Relaxed structures from a DFT study of Al on Zn's site next to N on O's site in ZnO (P63mc)

They can include metastable forms, forms that only their symmetry keeps from distorting, and reference structures, such as a clean host or a free molecule. Many lattices were held, and may come from another functional. Learned potentials proposed many of the starting structures, and made any amorphous part.

A supercell with the defect (1 Al, 1 N, 69 O and 69 Zn atoms), relaxed in r2SCAN:
140
Lattice="0 11.2078 -5.2115 8.0885 -8.4059 -5.2115 -8.0885 -8.4059 -5.2115" pbc="T T T"
O 0.01 -9.323 -13.632
O 0.01 -3.748 -13.635
Zn 0.026 -7.458 -13.029
Zn -1.629 -4.669 -13.044
Zn 1.618 -4.7 -13.027
Zn -3.237 -1.869 -13.047
Zn -0.004 -1.871 -13.029
Zn 3.237 -1.878 -13.025
O -3.216 -7.468 -11.061
O -1.627 -4.667 -11.061
O -3.231 -1.867 -11.069
O -4.849 0.932 -11.079
O -1.612 0.929 -11.064
O -0.001 -13.085 -11.042
O 1.617 -10.299 -11.047
O -1.593 -10.239 -11.047
O 0.116 -7.367 -10.984
N 3.114 -7.402 -10.99
O 1.584 -4.823 -10.983
O 0.005 -1.89 -11.049
O 3.218 -1.907 -11.041
O 1.612 0.926 -11.049
O 4.851 0.923 -11.041
Zn 3.232 1.88 -10.451
Zn 0.002 -14.953 -10.414
Zn 1.625 -12.152 -10.418
Zn -1.608 -12.123 -10.434
Zn 0.038 -9.329 -10.431
Zn -1.625 -6.522 -10.422
Al 1.63 -6.545 -10.421
Zn 3.244 -3.777 -10.429
Zn -3.243 -3.723 -10.423
Zn -0.02 -3.743 -10.419
Zn 4.843 -0.952 -10.429
Zn -4.847 -0.925 -10.425
Zn -1.617 -0.936 -10.426
Zn 1.616 -0.938 -10.419
Zn -6.463 1.86 -10.442
Zn -3.238 1.856 -10.426
Zn -0.003 1.87 -10.427
Zn 6.474 1.857 -10.419
O 1.583 -6.519 -8.608
O -1.614 -12.14 -8.453
O -3.231 -9.337 -8.456
O 0.006 -9.33 -8.455
O -4.848 -6.537 -8.453
O 3.229 -3.747 -8.453
O -4.849 -0.924 -8.464
O -6.473 1.869 -8.479
O -3.239 1.859 -8.464
O -0.004 1.869 -8.451
O 3.235 1.872 -8.465
O 1.618 4.67 -8.452
O 4.849 4.669 -8.471
O 1.617 -12.155 -8.438
O 3.231 -9.36 -8.424
O -1.622 -6.531 -8.449
O 4.87 -6.524 -8.424
O -6.465 -3.734 -8.442
O -3.24 -3.729 -8.446
O -0.009 -3.736 -8.447
O 6.484 -3.724 -8.436
O -1.621 -0.933 -8.449
O 1.614 -0.936 -8.443
O 4.85 -0.941 -8.447
O 6.482 1.857 -8.427
O -4.86 4.652 -8.417
O -1.615 4.665 -8.448
Zn 3.241 -7.473 -7.885
Zn -4.852 -10.276 -7.836
Zn -1.615 -10.274 -7.828
Zn 1.618 -10.285 -7.82
Zn 4.852 -10.279 -7.816
Zn -3.24 -7.473 -7.814
Zn -0.012 -7.47 -7.829
Zn -4.853 -4.672 -7.808
Zn -1.631 -4.661 -7.808
Zn 1.608 -4.66 -7.828
Zn 4.867 -4.662 -7.824
Zn -6.447 -1.861 -7.811
Zn -3.247 -1.856 -7.807
Zn -0.01 -1.861 -7.812
Zn 3.232 -1.874 -7.825
Zn 6.477 -1.858 -7.817
Zn -1.631 0.938 -7.811
Zn 1.615 0.939 -7.827
Zn 4.846 0.931 -7.833
Zn -3.224 3.711 -7.809
Zn 0.001 3.733 -7.813
Zn 3.236 3.737 -7.826
Zn -1.612 6.531 -7.809
Zn 1.618 6.537 -7.812
Zn -4.856 0.938 -7.721
O 0.007 -7.467 -5.864
O 3.219 -7.461 -5.894
O 1.612 -4.679 -5.865
O -6.467 -7.47 -5.842
O -3.232 -7.476 -5.839
O 6.473 -7.481 -5.828
O -4.848 -4.687 -5.829
O -1.621 -4.672 -5.835
O 4.859 -4.654 -5.841
O -3.249 -1.872 -5.829
O -0.007 -1.867 -5.838
O 3.235 -1.866 -5.846
O -1.62 0.945 -5.834
O 1.624 0.939 -5.847
O -3.213 3.747 -5.835
O 0.012 3.738 -5.838
O 3.241 3.735 -5.848
O -1.61 6.542 -5.83
O 1.62 6.539 -5.838
O -0.001 9.334 -5.844
Zn -4.85 -6.552 -5.193
Zn -1.617 -6.54 -5.212
Zn 1.62 -6.539 -5.211
Zn 4.845 -6.536 -5.244
Zn -3.241 -3.731 -5.202
Zn -0.004 -3.736 -5.215
Zn 3.23 -3.738 -5.225
Zn -4.862 -0.855 -5.23
Zn -1.636 -0.924 -5.212
Zn 1.612 -0.93 -5.22
Zn 4.853 -0.932 -5.219
Zn -3.306 1.834 -5.233
Zn -0.005 1.868 -5.212
Zn 3.241 1.869 -5.218
Zn -1.605 4.668 -5.206
Zn 1.626 4.672 -5.208
Zn 0.007 7.474 -5.198
O -3.235 -3.748 -3.22
O 0.002 -3.741 -3.24
O 3.231 -3.741 -3.249
O -1.619 -0.937 -3.231
O 1.617 -0.933 -3.242
O 0.006 1.87 -3.231
Zn -0.001 -1.872 -2.613
Zn -1.612 0.933 -2.606
Zn 1.622 0.935 -2.609
Zn 0.008 3.736 -2.598

A supercell with the defect (1 N, 69 O and 70 Zn atoms, charge -1), relaxed in r2SCAN:
140
Lattice="0 11.2078 -5.2115 8.0885 -8.4059 -5.2115 -8.0885 -8.4059 -5.2115" pbc="T T T"
O -0.001 -9.358 -13.644
O -0.026 -3.723 -13.628
Zn 1.618 -4.673 -13.091
Zn -0.003 -7.48 -13.032
Zn -1.626 -4.671 -13.036
Zn -3.244 -1.868 -13.025
Zn -0.007 -1.862 -13.038
Zn 3.242 -1.866 -13.039
O -3.237 -7.476 -11.07
O -1.626 -4.68 -11.051
O 1.617 -4.673 -11.079
O -0.005 -1.862 -11.052
O 3.24 -1.863 -11.052
O 1.617 0.938 -11.056
O -0.029 -13.056 -11.04
O -1.63 -10.267 -11.046
O 1.618 -10.283 -11.039
O -0.007 -7.482 -11.046
O 3.242 -7.482 -11.045
O -3.237 -1.883 -11.048
O -4.849 0.895 -11.044
O -1.627 0.938 -11.049
O 4.861 0.938 -11.049
Zn 0.001 -3.742 -10.455
Zn 3.233 -3.742 -10.455
Zn 0.049 -14.976 -10.435
Zn 1.617 -12.174 -10.43
Zn -1.633 -12.14 -10.417
Zn -0.003 -9.351 -10.423
Zn -1.626 -6.546 -10.426
Zn 1.618 -6.537 -10.449
Zn -3.241 -3.75 -10.419
Zn -4.856 -0.948 -10.412
Zn -1.628 -0.932 -10.432
Zn 1.617 -0.934 -10.441
Zn 4.861 -0.933 -10.432
Zn -6.474 1.922 -10.438
Zn -3.263 1.881 -10.433
Zn -0.007 1.873 -10.439
Zn 3.241 1.873 -10.439
Zn 6.497 1.88 -10.433
O -4.848 -6.536 -8.49
O 1.618 -6.538 -8.462
O -0.001 -3.742 -8.467
O 3.236 -3.741 -8.467
O -1.621 -0.939 -8.453
O 1.618 -0.939 -8.461
O 4.857 -0.939 -8.454
O -0.002 1.87 -8.461
O 3.237 1.869 -8.461
O 1.617 4.676 -8.456
O -1.631 -12.131 -8.437
O 1.618 -12.14 -8.444
O -3.248 -9.333 -8.445
O -0.004 -9.34 -8.443
O 3.239 -9.341 -8.442
O -1.623 -6.541 -8.448
O 4.859 -6.542 -8.447
O -6.471 -3.75 -8.436
O -3.238 -3.743 -8.443
O 6.474 -3.745 -8.443
O -4.852 -0.951 -8.433
O -6.471 1.835 -8.416
O -3.235 1.865 -8.449
O 6.471 1.865 -8.449
O -4.828 4.682 -8.418
O -1.607 4.675 -8.446
O 4.842 4.675 -8.446
Zn -4.874 -10.259 -7.803
Zn -1.634 -10.263 -7.815
Zn 1.617 -10.275 -7.826
Zn 4.866 -10.263 -7.815
Zn -3.258 -7.459 -7.806
Zn -0.002 -7.468 -7.83
Zn 3.238 -7.468 -7.828
Zn -4.855 -4.698 -7.802
Zn -1.615 -4.673 -7.823
Zn 1.618 -4.669 -7.835
Zn 4.852 -4.674 -7.825
Zn -6.471 -1.884 -7.806
Zn -3.232 -1.879 -7.812
Zn -0.002 -1.876 -7.839
Zn 3.237 -1.875 -7.837
Zn 6.466 -1.88 -7.812
Zn -4.85 0.926 -7.818
Zn -1.617 0.931 -7.833
Zn 1.616 0.932 -7.846
Zn 4.855 0.931 -7.832
Zn -3.226 3.735 -7.825
Zn 0.004 3.737 -7.826
Zn 3.229 3.737 -7.828
Zn -1.608 6.541 -7.811
Zn 1.618 6.541 -7.809
O 1.617 -4.663 -5.855
O -0.001 -1.867 -5.863
O 3.236 -1.867 -5.862
O -1.616 0.93 -5.858
O 1.618 0.933 -5.878
O 0.004 3.734 -5.853
O 3.232 3.734 -5.853
N -6.473 -7.476 -5.829
O -3.205 -7.461 -5.835
O 0.008 -7.467 -5.849
O 3.226 -7.467 -5.849
O 6.438 -7.462 -5.835
O -1.602 -4.661 -5.844
O 4.837 -4.661 -5.844
O -4.825 -4.649 -5.83
O -3.223 -1.861 -5.834
O -3.228 3.726 -5.84
O -1.617 6.522 -5.836
O 1.618 6.517 -5.834
O -0.006 9.299 -5.833
Zn -4.905 -6.569 -5.228
Zn -1.61 -6.528 -5.214
Zn 1.617 -6.528 -5.222
Zn 4.845 -6.528 -5.215
Zn -3.221 -3.734 -5.205
Zn 0.008 -3.724 -5.21
Zn 3.227 -3.724 -5.21
Zn -4.85 -0.945 -5.212
Zn -1.605 -0.929 -5.207
Zn 1.617 -0.927 -5.234
Zn 4.84 -0.929 -5.207
Zn -3.229 1.86 -5.214
Zn 0.006 1.862 -5.23
Zn 3.23 1.861 -5.231
Zn -1.612 4.656 -5.207
Zn 1.617 4.653 -5.198
Zn 0.003 7.455 -5.202
O 1.619 -0.942 -3.281
O -0.004 1.869 -3.277
O -3.222 -3.725 -3.226
O 0.005 -3.731 -3.236
O 3.231 -3.732 -3.235
O -1.605 -0.928 -3.232
Zn 0.023 -1.853 -2.592
Zn -1.594 0.946 -2.596
Zn 0.002 3.707 -2.588
Zn 1.618 0.933 -2.532

A supercell with the defect (1 Al, 1 N, 139 O and 139 Zn atoms), relaxed in r2SCAN:
280
Lattice="1.6177 -2.802 -15.6345 -16.1771 0 0 -6.4708 11.2078 -10.423" pbc="T T T"
O -19.418 7.459 -24.057
O -16.178 7.471 -24.081
O -12.942 7.473 -24.081
O -9.705 7.473 -24.084
O -6.455 7.464 -24.062
Zn -14.56 6.538 -23.451
Zn -11.325 6.541 -23.457
Zn -8.09 6.54 -23.466
Zn -4.844 6.506 -23.451
Zn -17.784 6.509 -23.446
O -16.18 3.747 -21.467
O -12.937 3.737 -21.477
O -9.689 3.737 -21.478
O -17.779 6.547 -21.473
O -14.553 6.539 -21.474
O -11.323 6.535 -21.478
O -8.094 6.54 -21.483
O -6.357 3.841 -21.408
N -3.359 3.809 -21.415
O -4.886 6.386 -21.407
Zn -17.867 4.633 -20.865
Zn -19.403 7.435 -20.853
Zn -14.566 4.669 -20.845
Zn -11.322 4.667 -20.848
Zn -8.097 4.684 -20.845
Al -4.842 4.663 -20.844
Zn -16.173 7.47 -20.844
Zn -12.942 7.47 -20.847
Zn -9.714 7.474 -20.848
Zn -6.486 7.466 -20.842
O -4.888 4.69 -19.03
O -16.175 1.867 -18.867
O -12.939 1.869 -18.87
O -9.704 1.87 -18.871
O -6.466 1.88 -18.878
O -3.24 1.852 -18.852
O -17.781 4.682 -18.85
O -14.553 4.671 -18.866
O -11.32 4.671 -18.871
O -8.09 4.674 -18.873
O -19.42 7.463 -18.877
O -16.171 7.479 -18.866
O -12.939 7.473 -18.869
O -9.707 7.474 -18.872
O -6.475 7.472 -18.871
Zn -3.228 3.733 -18.297
Zn -14.558 0.936 -18.246
Zn -11.323 0.936 -18.243
Zn -8.083 0.937 -18.248
Zn -4.85 0.926 -18.244
Zn -1.618 0.935 -18.244
Zn -16.175 3.737 -18.243
Zn -12.94 3.736 -18.242
Zn -9.709 3.735 -18.239
Zn -6.48 3.737 -18.246
Zn -17.787 6.542 -18.244
Zn -14.558 6.539 -18.242
Zn -11.325 6.54 -18.243
Zn -8.095 6.543 -18.239
Zn -4.858 6.545 -18.248
Zn -19.409 9.336 -18.249
Zn -16.171 9.344 -18.243
Zn -12.937 9.341 -18.245
Zn -9.703 9.343 -18.243
Zn -6.469 9.345 -18.241
O -12.941 -1.873 -16.258
O -9.706 -1.868 -16.264
O -6.472 -1.868 -16.263
O -3.236 -1.869 -16.262
O 0 -1.873 -16.258
O -14.56 0.931 -16.264
O -11.325 0.932 -16.264
O -8.089 0.935 -16.269
O -4.859 0.933 -16.262
O -1.618 0.932 -16.259
O -16.177 3.733 -16.261
O -12.94 3.734 -16.264
O -9.704 3.734 -16.264
O -6.465 3.74 -16.284
O -3.25 3.744 -16.311
O -17.8 6.543 -16.264
O -14.563 6.537 -16.262
O -11.327 6.537 -16.264
O -8.092 6.536 -16.264
O -4.86 6.528 -16.284
O -19.414 9.34 -16.271
O -16.178 9.341 -16.265
O -12.942 9.339 -16.265
O -9.704 9.337 -16.265
O -6.47 9.338 -16.265
Zn -3.239 1.877 -15.656
Zn -17.802 4.667 -15.657
Zn -14.559 -0.935 -15.634
Zn -11.324 -0.936 -15.633
Zn -8.089 -0.934 -15.634
Zn -4.854 -0.935 -15.634
Zn -1.618 -0.934 -15.634
Zn -16.179 1.865 -15.636
Zn -12.945 1.866 -15.636
Zn -9.708 1.864 -15.635
Zn -6.473 1.868 -15.637
Zn -14.56 4.667 -15.636
Zn -11.324 4.668 -15.635
Zn -8.087 4.667 -15.636
Zn -4.849 4.664 -15.632
Zn -19.42 7.474 -15.642
Zn -16.183 7.474 -15.635
Zn -12.947 7.473 -15.635
Zn -9.713 7.474 -15.633
Zn -6.476 7.473 -15.636
Zn -11.323 10.27 -15.637
O -14.556 -0.935 -13.654
O -11.326 -0.936 -13.653
O -8.089 -0.933 -13.657
O -4.853 -0.933 -13.656
O -1.614 -0.936 -13.654
O -16.176 1.867 -13.656
O -12.94 1.868 -13.658
O -9.706 1.869 -13.658
O -6.471 1.871 -13.662
O -3.235 1.87 -13.673
O -17.795 4.669 -13.674
O -14.556 4.671 -13.657
O -11.32 4.671 -13.657
O -8.084 4.67 -13.662
O -4.851 4.668 -13.665
O -19.413 7.473 -13.667
O -16.177 7.473 -13.657
O -12.941 7.472 -13.656
O -9.706 7.473 -13.656
O -6.471 7.472 -13.662
O -21.03 10.272 -13.661
O -17.796 10.273 -13.66
O -14.561 10.271 -13.659
O -11.323 10.27 -13.657
O -8.088 10.27 -13.659
Zn -12.94 -1.873 -13.028
Zn -9.706 -1.872 -13.027
Zn -6.471 -1.867 -13.029
Zn -3.235 -1.866 -13.032
Zn 0.003 -1.868 -13.032
Zn -14.559 0.936 -13.032
Zn -11.323 0.935 -13.031
Zn -8.087 0.935 -13.03
Zn -4.851 0.938 -13.034
Zn -1.621 0.938 -13.034
Zn -16.176 3.738 -13.036
Zn -12.938 3.736 -13.034
Zn -9.7 3.737 -13.03
Zn -6.467 3.737 -13.028
Zn -3.229 3.735 -13.035
Zn -17.795 6.537 -13.032
Zn -14.561 6.54 -13.027
Zn -11.324 6.541 -13.026
Zn -8.088 6.539 -13.028
Zn -4.85 6.538 -13.036
Zn -19.413 9.339 -13.027
Zn -16.178 9.34 -13.028
Zn -12.943 9.341 -13.029
Zn -9.705 9.341 -13.026
Zn -6.47 9.341 -13.028
O -9.706 -1.865 -11.051
O -6.469 -1.869 -11.052
O -3.233 -1.868 -11.054
O 0.008 -1.889 -11.05
O -14.563 0.928 -11.051
O -11.331 0.927 -11.051
O -8.091 0.936 -11.052
O -4.856 0.935 -11.055
O -1.62 0.93 -11.054
O -16.177 3.736 -11.056
O -12.941 3.735 -11.053
O -6.472 3.738 -11.052
O -3.233 3.735 -11.061
O -17.795 6.535 -11.059
O -14.561 6.538 -11.051
O -8.091 6.533 -11.053
O -4.852 6.535 -11.07
O -19.417 9.34 -11.051
O -16.179 9.34 -11.051
O -12.944 9.34 -11.051
O -6.471 9.342 -11.052
O -12.956 -1.903 -11.046
O -9.703 3.736 -11.049
O -11.323 6.539 -11.047
O -9.705 9.337 -11.044
Zn -14.558 -0.937 -10.421
Zn -11.331 -0.946 -10.429
Zn -8.087 -0.934 -10.424
Zn -4.852 -0.934 -10.425
Zn -1.614 -0.937 -10.427
Zn -16.183 1.871 -10.424
Zn -12.948 1.869 -10.424
Zn -9.713 1.867 -10.423
Zn -6.474 1.872 -10.42
Zn -3.241 1.873 -10.421
Zn -17.796 4.67 -10.423
Zn -14.561 4.669 -10.427
Zn -11.323 4.668 -10.427
Zn -8.084 4.67 -10.414
Zn -4.848 4.675 -10.424
Zn -19.417 7.464 -10.425
Zn -16.184 7.471 -10.423
Zn -12.946 7.472 -10.428
Zn -9.703 7.467 -10.419
Zn -6.464 7.466 -10.436
Zn -21.033 10.271 -10.411
Zn -17.799 10.272 -10.422
Zn -14.564 10.274 -10.423
Zn -11.327 10.273 -10.428
Zn -8.087 10.272 -10.416
O -4.849 4.678 -8.462
O -19.415 7.461 -8.463
O -6.475 7.471 -8.475
O -14.558 -0.934 -8.446
O -11.325 -0.934 -8.449
O -8.085 -0.929 -8.446
O -4.85 -0.931 -8.447
O -1.615 -0.931 -8.449
O -16.177 1.868 -8.446
O -12.942 1.868 -8.445
O -9.706 1.872 -8.443
O -6.47 1.871 -8.444
O -3.236 1.872 -8.445
O -17.795 4.669 -8.446
O -14.559 4.668 -8.448
O -11.323 4.667 -8.447
O -8.084 4.682 -8.425
O -16.179 7.471 -8.446
O -12.939 7.472 -8.448
O -9.695 7.463 -8.43
Zn -14.56 0.937 -7.815
Zn -11.324 0.935 -7.816
Zn -8.085 0.939 -7.813
Zn -4.852 0.939 -7.813
Zn -1.621 0.941 -7.814
Zn -16.18 3.738 -7.815
Zn -12.944 3.736 -7.817
Zn -9.704 3.739 -7.817
Zn -6.45 3.743 -7.811
Zn -3.243 3.745 -7.809
Zn -17.804 6.537 -7.809
Zn -14.561 6.537 -7.821
Zn -11.325 6.533 -7.825
Zn -8.065 6.546 -7.816
Zn -4.853 6.539 -7.722
O -14.561 0.935 -5.839
O -11.32 0.941 -5.839
O -8.093 0.932 -5.838
O -4.852 0.926 -5.838
O -1.621 0.933 -5.838
O -16.184 3.739 -5.838
O -12.941 3.738 -5.839
O -6.473 3.717 -5.838
O -3.248 3.735 -5.832
O -9.686 3.768 -5.836
Zn -14.558 -0.933 -5.215
Zn -11.323 -0.933 -5.216
Zn -8.089 -0.935 -5.215
Zn -1.618 -0.933 -5.214
Zn -16.183 1.871 -5.213
Zn -12.944 1.868 -5.212
Zn -9.701 1.883 -5.217
Zn -6.468 1.862 -5.211
Zn -3.242 1.877 -5.211
Zn -17.812 4.679 -5.213
Zn -14.566 4.671 -5.214
Zn -11.327 4.669 -5.212
Zn -8.055 4.681 -5.218
Zn -4.861 4.753 -5.235
O -16.173 1.865 -3.233
O -12.939 1.868 -3.234
O -9.704 1.872 -3.238
O -6.472 1.859 -3.231
O -3.231 1.862 -3.23
Zn -14.555 0.929 -2.604
Zn -11.319 0.931 -2.608
Zn -8.088 0.928 -2.606
Zn -4.849 0.93 -2.607
Zn -1.612 0.929 -2.605

A supercell with the defect (1 Al, 140 O and 139 Zn atoms, charge +1), relaxed in r2SCAN:
280
Lattice="1.6177 -2.802 -15.6345 -16.1771 0 0 -6.4708 11.2078 -10.423" pbc="T T T"
O -19.412 7.471 -24.081
O -16.176 7.473 -24.08
O -12.941 7.472 -24.08
O -9.706 7.474 -24.08
O -6.47 7.471 -24.081
Zn -17.795 6.537 -23.456
Zn -14.559 6.536 -23.454
Zn -11.322 6.536 -23.454
Zn -8.086 6.537 -23.456
Zn -4.852 6.538 -23.454
O -16.178 3.737 -21.477
O -12.942 3.737 -21.476
O -9.705 3.736 -21.476
O -6.47 3.732 -21.477
O -3.237 3.732 -21.478
O -17.793 6.542 -21.476
O -14.561 6.543 -21.475
O -11.324 6.543 -21.475
O -8.093 6.541 -21.476
O -4.854 6.536 -21.476
Zn -17.795 4.67 -20.845
Zn -14.56 4.67 -20.846
Zn -11.324 4.67 -20.846
Zn -8.089 4.67 -20.845
Zn -4.853 4.67 -20.844
Zn -19.415 7.468 -20.846
Zn -16.178 7.476 -20.849
Zn -12.944 7.469 -20.85
Zn -9.708 7.477 -20.849
Zn -6.472 7.469 -20.846
O -16.178 1.868 -18.869
O -12.941 1.869 -18.869
O -9.704 1.869 -18.867
O -6.468 1.867 -18.868
O -3.239 1.867 -18.87
O -17.795 4.67 -18.868
O -14.559 4.671 -18.869
O -11.322 4.671 -18.868
O -8.088 4.67 -18.867
O -4.852 4.669 -18.867
O -19.411 7.473 -18.87
O -16.174 7.478 -18.873
O -12.941 7.476 -18.874
O -9.707 7.478 -18.872
O -6.471 7.473 -18.869
Zn -14.558 0.936 -18.243
Zn -11.324 0.936 -18.242
Zn -8.089 0.935 -18.24
Zn -4.852 0.938 -18.229
Zn -1.616 0.936 -18.242
Zn -16.175 3.737 -18.241
Zn -12.941 3.736 -18.242
Zn -9.706 3.737 -18.24
Zn -6.471 3.738 -18.24
Zn -3.234 3.737 -18.24
Zn -17.793 6.54 -18.244
Zn -14.559 6.539 -18.243
Zn -11.324 6.539 -18.244
Zn -8.089 6.541 -18.243
Zn -4.852 6.54 -18.243
Zn -19.409 9.34 -18.243
Zn -16.172 9.34 -18.242
Zn -12.938 9.335 -18.242
Zn -9.703 9.341 -18.243
Zn -6.466 9.341 -18.244
O -12.942 -1.869 -16.264
O -9.704 -1.869 -16.261
O -6.47 -1.867 -16.253
O -3.237 -1.869 -16.259
O -0.001 -1.869 -16.265
O -14.561 0.933 -16.263
O -11.324 0.934 -16.26
O -8.09 0.932 -16.257
O -4.854 0.932 -16.251
O -1.621 0.934 -16.261
O -16.177 3.735 -16.264
O -12.942 3.735 -16.264
O -9.705 3.733 -16.257
O -6.471 3.735 -16.258
O -3.237 3.733 -16.258
O -17.798 6.539 -16.264
O -14.562 6.539 -16.265
O -11.328 6.539 -16.265
O -8.093 6.537 -16.261
O -4.856 6.536 -16.261
O -19.411 9.341 -16.265
O -16.173 9.344 -16.267
O -12.942 9.344 -16.269
O -9.71 9.344 -16.267
O -6.472 9.341 -16.265
Zn -14.559 -0.935 -15.635
Zn -11.326 -0.936 -15.636
Zn -8.091 -0.936 -15.63
Zn -4.851 -0.938 -15.629
Zn -1.615 -0.935 -15.635
Zn -16.178 1.867 -15.637
Zn -12.945 1.867 -15.638
Zn -9.711 1.865 -15.634
Zn -6.475 1.868 -15.644
Zn -3.235 1.866 -15.632
Zn -17.792 4.67 -15.64
Zn -14.559 4.669 -15.637
Zn -11.327 4.67 -15.641
Zn -8.089 4.67 -15.634
Zn -4.852 4.67 -15.635
Zn -19.417 7.476 -15.637
Zn -16.182 7.474 -15.636
Zn -12.948 7.474 -15.635
Zn -9.713 7.476 -15.637
Zn -6.476 7.476 -15.638
O -14.558 -0.933 -13.657
O -11.324 -0.934 -13.657
O -1.616 -0.934 -13.657
O -16.178 1.869 -13.657
O -12.94 1.869 -13.657
O -6.47 1.868 -13.651
O -17.793 4.671 -13.659
O -14.557 4.671 -13.658
O -11.322 4.672 -13.659
O -19.413 7.471 -13.656
O -16.176 7.474 -13.658
O -12.942 7.474 -13.658
O -9.706 7.472 -13.657
O -6.471 7.472 -13.657
O -21.03 10.272 -13.659
O -17.794 10.273 -13.659
O -14.559 10.277 -13.662
O -11.325 10.276 -13.663
O -8.09 10.272 -13.66
O -8.088 -0.923 -13.639
O -4.852 -0.922 -13.639
O -9.697 1.862 -13.641
O -3.243 1.862 -13.64
O -8.078 4.665 -13.641
O -4.86 4.665 -13.641
Zn -12.943 -1.87 -13.031
Zn -9.712 -1.872 -13.033
Zn -6.469 -1.876 -13.039
Zn -3.227 -1.871 -13.035
Zn 0.004 -1.869 -13.031
Zn -14.559 0.935 -13.033
Zn -11.331 0.932 -13.036
Zn -8.087 0.938 -13.041
Zn -4.855 0.939 -13.042
Zn -1.609 0.932 -13.035
Zn -16.171 3.738 -13.033
Zn -12.939 3.737 -13.033
Zn -9.71 3.738 -13.042
Zn -6.467 3.733 -13.045
Zn -3.225 3.739 -13.041
Zn -17.792 6.543 -13.029
Zn -14.56 6.54 -13.028
Zn -11.327 6.543 -13.028
Zn -8.089 6.548 -13.033
Zn -4.852 6.548 -13.034
Zn -19.412 9.342 -13.029
Zn -16.177 9.341 -13.029
Zn -12.942 9.341 -13.029
Zn -9.707 9.342 -13.029
Zn -6.471 9.343 -13.029
O -12.939 -1.868 -11.053
O -6.471 -1.856 -11.058
O -0.002 -1.868 -11.053
O -9.692 -1.844 -11.052
O -3.249 -1.844 -11.053
O -14.563 0.933 -11.052
O -11.301 0.933 -11.052
O -1.647 0.933 -11.052
O -16.18 3.731 -11.053
O -12.938 3.731 -11.053
O -9.696 3.729 -11.059
O -3.245 3.73 -11.059
O -17.801 6.535 -11.052
O -14.56 6.536 -11.051
O -11.32 6.535 -11.052
O -8.075 6.512 -11.053
O -4.869 6.513 -11.053
O -19.417 9.334 -11.051
O -16.179 9.339 -11.052
O -12.942 9.339 -11.052
O -9.705 9.334 -11.051
O -6.473 9.337 -11.052
O -7.939 1.022 -10.996
O -5.004 1.021 -10.997
O -6.47 3.561 -10.999
Zn -14.559 -0.938 -10.424
Zn -11.329 -0.939 -10.418
Zn -8.082 -0.94 -10.424
Zn -4.859 -0.941 -10.424
Zn -1.612 -0.94 -10.419
Zn -16.186 1.866 -10.425
Zn -12.944 1.865 -10.424
Zn -9.714 1.878 -10.423
Al -6.472 1.867 -10.425
Zn -3.237 1.879 -10.424
Zn -17.792 4.67 -10.429
Zn -14.559 4.667 -10.428
Zn -11.325 4.669 -10.428
Zn -8.094 4.664 -10.427
Zn -4.847 4.666 -10.427
Zn -19.421 7.467 -10.427
Zn -16.18 7.47 -10.426
Zn -12.942 7.47 -10.426
Zn -9.701 7.466 -10.427
Zn -6.473 7.479 -10.422
Zn -21.033 10.276 -10.423
Zn -17.799 10.271 -10.425
Zn -14.563 10.269 -10.425
Zn -11.325 10.27 -10.424
Zn -8.091 10.276 -10.423
O -6.47 1.869 -8.634
O -8.081 -0.921 -8.457
O -4.858 -0.921 -8.457
O -9.695 1.869 -8.455
O -3.246 1.869 -8.455
O -17.798 4.667 -8.452
O -11.321 4.667 -8.451
O -8.082 4.657 -8.459
O -4.86 4.657 -8.458
O -14.557 -0.932 -8.447
O -11.318 -0.93 -8.445
O -1.619 -0.93 -8.445
O -16.181 1.867 -8.448
O -12.937 1.867 -8.448
O -14.559 4.667 -8.449
O -19.414 7.467 -8.45
O -16.175 7.471 -8.448
O -12.939 7.471 -8.448
O -9.7 7.467 -8.45
O -6.469 7.466 -8.447
Zn -14.56 0.937 -7.816
Zn -11.325 0.936 -7.813
Zn -8.095 0.934 -7.819
Zn -4.846 0.934 -7.82
Zn -1.617 0.937 -7.813
Zn -16.176 3.738 -7.817
Zn -12.943 3.737 -7.817
Zn -9.711 3.74 -7.814
Zn -6.47 3.742 -7.819
Zn -3.23 3.741 -7.813
Zn -17.791 6.536 -7.819
Zn -14.556 6.534 -7.819
Zn -11.321 6.535 -7.819
Zn -8.085 6.533 -7.818
Zn -4.849 6.533 -7.818
O -8.077 0.943 -5.864
O -4.868 0.943 -5.864
O -6.472 3.723 -5.863
O -14.56 0.934 -5.841
O -11.319 0.936 -5.84
O -1.625 0.935 -5.841
O -16.18 3.736 -5.841
O -12.942 3.736 -5.841
O -9.704 3.736 -5.843
O -3.24 3.737 -5.843
Zn -14.559 -0.934 -5.215
Zn -11.323 -0.935 -5.214
Zn -8.087 -0.932 -5.215
Zn -4.854 -0.932 -5.216
Zn -1.617 -0.935 -5.214
Zn -16.179 1.868 -5.213
Zn -12.943 1.868 -5.213
Zn -9.705 1.869 -5.212
Zn -6.474 1.87 -5.192
Zn -3.24 1.87 -5.213
Zn -17.796 4.672 -5.21
Zn -14.562 4.671 -5.212
Zn -11.327 4.672 -5.21
Zn -8.089 4.671 -5.209
Zn -4.857 4.671 -5.209
O -16.176 1.868 -3.236
O -12.938 1.868 -3.234
O -9.7 1.867 -3.236
O -6.47 1.869 -3.228
O -3.237 1.867 -3.238
Zn -14.556 0.931 -2.608
Zn -11.32 0.931 -2.608
Zn -8.086 0.929 -2.598
Zn -4.848 0.93 -2.602
Zn -1.614 0.931 -2.609
